Relaxed structures from a DFT study of a stack of amorphous Al2O3 between TaN(001) electrodes

They can include metastable forms and reference structures, such as a clean host or a free molecule. Learned potentials proposed many of the starting structures, and made any amorphous part.

A periodic cell (Al74N65O111Ta65), relaxed in r2SCAN:
315
Lattice="11.2093 0 0 0 11.2093 0 0.1236 -0.2526 26.5632" pbc="T T T"
N 6.24 4.519 0.035
N 9.616 9.663 0.042
N 7.116 0.205 0.125
Ta 1.964 1.444 0.141
Ta 6.523 2.276 0.058
Ta 10.861 3.049 0.084
N 1.838 3.63 0.068
Ta 4.093 4.039 0.113
Ta 8.353 5.058 0.07
Ta 5.803 6.693 0.111
Ta 4.991 11.048 0.118
Ta 9.289 0.625 0.186
Ta 1.458 5.788 0.165
Ta 10.045 7.477 0.169
Ta 3.211 8.207 0.173
Ta 0.515 10.248 0.193
Ta 8.781 2.936 1.982
Ta 10.347 5.453 2.01
N 7.61 9.284 1.985
Ta 4.584 2.034 2.07
Ta 3.389 6.268 2.148
Ta 7.809 7.098 2.12
N 2.583 1.498 2.169
Ta 1.719 3.443 2.235
Ta 6.001 4.387 2.215
N 5.604 6.582 2.25
Ta 1.045 7.739 2.249
Ta 5.422 8.812 2.191
N 0.572 9.719 2.23
Ta 9.674 9.908 2.188
Ta 2.451 10.644 2.218
N 4.728 10.95 2.172
N 9.047 0.809 2.349
N 6.763 2.353 2.284
N 10.832 3.316 2.331
N 1.322 5.524 2.325
N 9.985 7.632 2.337
N 3.188 8.538 2.254
Ta 6.947 0.165 2.354
Ta 11.194 1.167 2.354
N 3.813 4.114 2.392
N 8.174 4.977 2.357
Ta 7.314 9.356 4.163
Ta 2.062 1.45 4.288
N 4.299 1.855 4.337
N 8.658 2.772 4.311
N 10.499 5.412 4.252
Ta 5.728 6.851 4.335
Ta 0.419 10.314 4.3
N 6.164 4.646 4.41
Ta 1.431 5.936 4.441
N 3.617 6.191 4.394
N 7.832 7.138 4.409
Ta 2.961 8.331 4.355
N 2.66 10.541 4.442
Ta 4.934 11.054 4.351
Ta 9.176 0.614 4.521
Ta 6.491 2.416 4.483
N 1.788 3.656 4.523
Ta 4.067 3.967 4.54
Ta 9.969 7.448 4.532
N 0.804 8.117 4.462
N 5.149 8.919 4.473
N 9.514 9.632 4.469
N 7.037 0.284 4.636
Ta 10.754 3.343 4.579
Ta 8.357 4.948 4.579
N 11.194 1.208 4.705
N 7.387 9.278 6.21
N 2.333 1.456 6.519
Ta 10.287 5.375 6.521
N 1.228 5.677 6.55
N 5.605 6.659 6.506
N 3.27 8.517 6.47
Ta 4.425 2.075 6.63
N 6.62 2.18 6.622
Ta 8.641 2.946 6.566
N 3.85 4.262 6.638
Ta 6.047 4.397 6.648
Ta 3.318 6.375 6.582
Ta 1.051 7.946 6.64
N 0.404 10.068 6.555
N 4.802 11.057 6.627
N 10.822 3.181 6.666
N 8.102 5.063 6.735
Ta 7.821 7.251 6.691
N 10.056 7.583 6.718
N 9.169 0.735 6.76
Ta 1.78 3.56 6.815
Ta 5.389 8.905 6.781
Ta 9.405 9.711 6.789
Ta 2.577 10.521 6.832
Ta 7.025 0.068 6.914
Ta 0.212 1.034 6.932
Ta 1.45 5.848 8.642
Ta 5.736 6.864 8.6
Ta 6.417 2.524 8.738
Ta 10.952 3.322 8.745
Ta 3.076 8.526 8.677
N 8.621 2.972 8.837
Ta 3.88 4.191 8.77
N 6.032 4.677 8.849
Ta 8.112 5.288 8.792
N 3.565 6.366 8.761
Ta 9.694 7.67 8.825
Ta 0.546 10.283 8.789
Ta 8.99 0.581 8.91
Ta 2.129 1.713 8.886
N 4.325 2.001 8.893
N 10.393 5.462 8.865
N 0.899 8.015 8.938
Ta 4.958 11.003 8.868
N 5.182 8.888 9.043
Ta 7.358 9.377 9.029
N 6.942 0.366 9.149
N 1.79 3.805 9.06
N 9.609 9.793 9.075
N 2.691 10.719 9.124
N 11.15 1.181 9.168
N 7.572 7.176 9.64
O 6.607 2.77 10.84
Al 8.539 3.002 10.838
O 10.651 3.433 10.847
O 1.194 5.933 10.842
O 9.199 1.265 10.914
O 3.886 4.462 10.935
O 8.561 4.907 10.901
Al 10.517 5.381 10.922
O 10.247 7.366 10.879
Al 0.905 7.921 10.878
O 2.936 8.503 10.936
O 1.691 1.736 11.016
O 0.858 9.9 11.038
Al 2.773 10.417 11.018
O 4.611 10.884 10.989
Al 11.043 1.592 11.1
O 7.502 9.34 11.177
Al 7.224 7.614 11.305
Al 5.239 3.566 11.694
Al 2.484 5.122 11.856
O 5.652 7.665 12.12
Al 5.314 0.579 12.309
Al 3.934 7.81 12.285
O 4.366 2.134 12.386
O 2.644 0.026 12.624
O 7.122 0.369 12.63
Al 2.511 1.936 12.587
O 11.093 0.648 12.723
O 8.577 3.158 12.666
O 10.25 5.655 12.715
O 0.63 7.991 12.703
Al 8.08 10.045 12.662
Al 8.583 5.017 12.783
O 8.003 6.924 12.764
Al 10.02 7.501 12.841
O 9.73 9.417 12.779
Al 0.2 10.033 12.753
O 1.989 3.808 12.924
O 5.929 4.578 12.924
O 2.878 6.525 12.868
Al 8.026 1.696 13.384
O 3.362 8.854 13.606
Al 6.525 7.609 13.722
Al 1.919 7.846 13.92
O 4.91 0.049 14.012
O 7.495 9.075 14.138
Al 3.27 10.52 14.1
O 1.724 1.772 14.301
Al 11.024 1.28 14.375
O 6.691 2.284 14.43
Al 6.564 4.041 14.403
O 1.036 9.709 14.417
O 9.1 0.792 14.476
O 8.113 4.897 14.5
Al 1.265 3.797 14.589
O 5.208 7.312 14.693
O 10.8 2.982 14.794
O 9.952 7.579 14.76
Al 5.641 1.105 15.219
O 1.574 7.161 15.5
Al 8.501 8.335 15.465
O 2.825 11.049 15.729
Al 11.062 6.543 15.762
Al 2.658 1.689 15.917
O 2.48 3.53 15.871
Al 8.582 0.191 16.041
O 11.231 0.474 15.986
O 4.448 2.106 16.012
O 6.082 4.69 16.02
Al 10.197 4.028 16.083
O 7.431 7.014 16.06
Al 1.216 10.365 16.071
O 3.879 5.624 16.172
Al 5.436 6.488 16.153
O 6.782 0.262 16.291
Al 7.901 5.257 16.263
Al 4.14 3.902 16.515
O 8.473 3.56 16.619
O 8.825 9.723 16.573
O 9.63 5.686 16.667
Al 2.501 6.346 16.823
O 9.251 1.139 17.38
O 1.794 1.5 17.494
Al 11.141 1.538 17.483
O 11.167 7.27 17.503
O 10.96 3.331 17.563
O 0.982 9.751 17.737
O 5.494 7.055 17.82
Al 8.188 2.441 17.905
O 2.928 7.684 17.906
Al 6.165 0.24 18.012
O 6.494 2.032 18.182
O 1.926 5.324 18.175
O 4.228 3.844 18.263
Al 9.7 6.521 18.316
O 4.88 10.373 18.322
Al 1.271 8.08 18.36
Al 8.708 9.674 18.393
O 8.547 7.938 18.482
O 8.026 5.614 18.624
Al 0.55 4.402 18.713
Al 6.997 7.118 18.702
O 7.478 10.811 19.047
Al 2.383 1.579 19.175
Al 4.352 7.546 19.221
O 11.163 1.079 19.254
Al 5.386 2.914 19.326
Al 0.517 10.55 19.333
O 4.147 1.54 19.431
O 10.106 9.801 19.374
O 8.797 2.918 19.51
O 1.712 3.257 19.536
Al 3.11 4.641 19.488
O 10.639 5.553 19.543
O 2.253 -0.174 19.63
Al 3.943 10.425 19.759
O 6.268 4.331 20.009
Al 7.984 4.463 19.997
O 6.162 7.904 20.008
O 4.074 6.008 20.067
O 1.118 7.742 20.058
O 3.507 8.769 20.302
Al 9.928 1.798 20.411
Al 7.39 0.108 20.886
O 6.358 1.792 20.914
O 4.063 3.591 20.877
O 9.17 0.392 21.102
O 1.65 5.136 21.11
Al 0.195 6.48 21.095
O 0.556 10.084 21.131
Al 9.84 9.66 21.179
O 4.646 -0.146 21.265
O 2.347 1.636 21.334
Al 4.291 1.706 21.278
O 10.832 3.005 21.321
Al 5.119 5.046 21.266
Al 1.435 3.291 21.368
Al 2.014 8.654 21.378
O 7.895 9.509 21.405
O 10.184 7.819 21.477
O 8.426 4.967 21.577
Al 6.76 8.054 21.713
Al 1.625 0.11 21.899
O 5.941 6.421 22.051
Al 9.659 3.965 22.41
O 10.826 5.355 22.625
O 1.505 7.365 22.574
O 2.614 10.035 22.619
O 6.853 0.139 22.722
O 8.505 2.604 22.718
Al 6.628 2.305 22.763
O 5.405 8.746 22.765
Al 5.222 10.506 22.841
O 6.12 4.135 22.877
Al 1.986 5.386 22.926
O 7.969 7.294 22.906
O 0.432 0.811 22.985
O 4.795 1.869 22.966
O 1.757 3.545 23.097
O 3.773 5.634 23.07
Al 7.377 5.6 23.06
Al 9.565 7.877 23.13
O 9.827 9.723 23.116
Al 4.71 7.224 23.479
Al 8.197 10.499 23.514
Al 0.998 2.205 24.009
Al 4.882 4.58 24.176
O 8.734 4.911 24.242
Al 10.868 10.923 24.156
O 10.635 3.07 24.362
Al 10.619 5.347 24.441
Al 1.225 7.683 24.446
O 4.51 10.879 24.436
O 9.173 0.483 24.462
Al 8.777 2.299 24.47
O 10.51 7.262 24.488
O 3.23 8.128 24.504
Al 2.838 9.995 24.478
O 2.45 1.294 24.572
Al 4.182 1.683 24.581
O 6.914 2.102 24.578
O 1.346 5.793 24.572
O 5.79 6.206 24.551
O 7.565 9.328 24.581
O 0.948 9.61 24.563
N 0.154 0.716 25.753
N 10.659 5.039 26.314
N 8.802 2.565 26.354
N 8.048 6.941 26.436
Ta 7.497 8.987 26.449
N 4.401 1.607 26.455
N 3.747 5.88 26.529
N 1.159 7.748 26.486
N 5.396 8.602 26.509
N 2.848 10.254 26.47
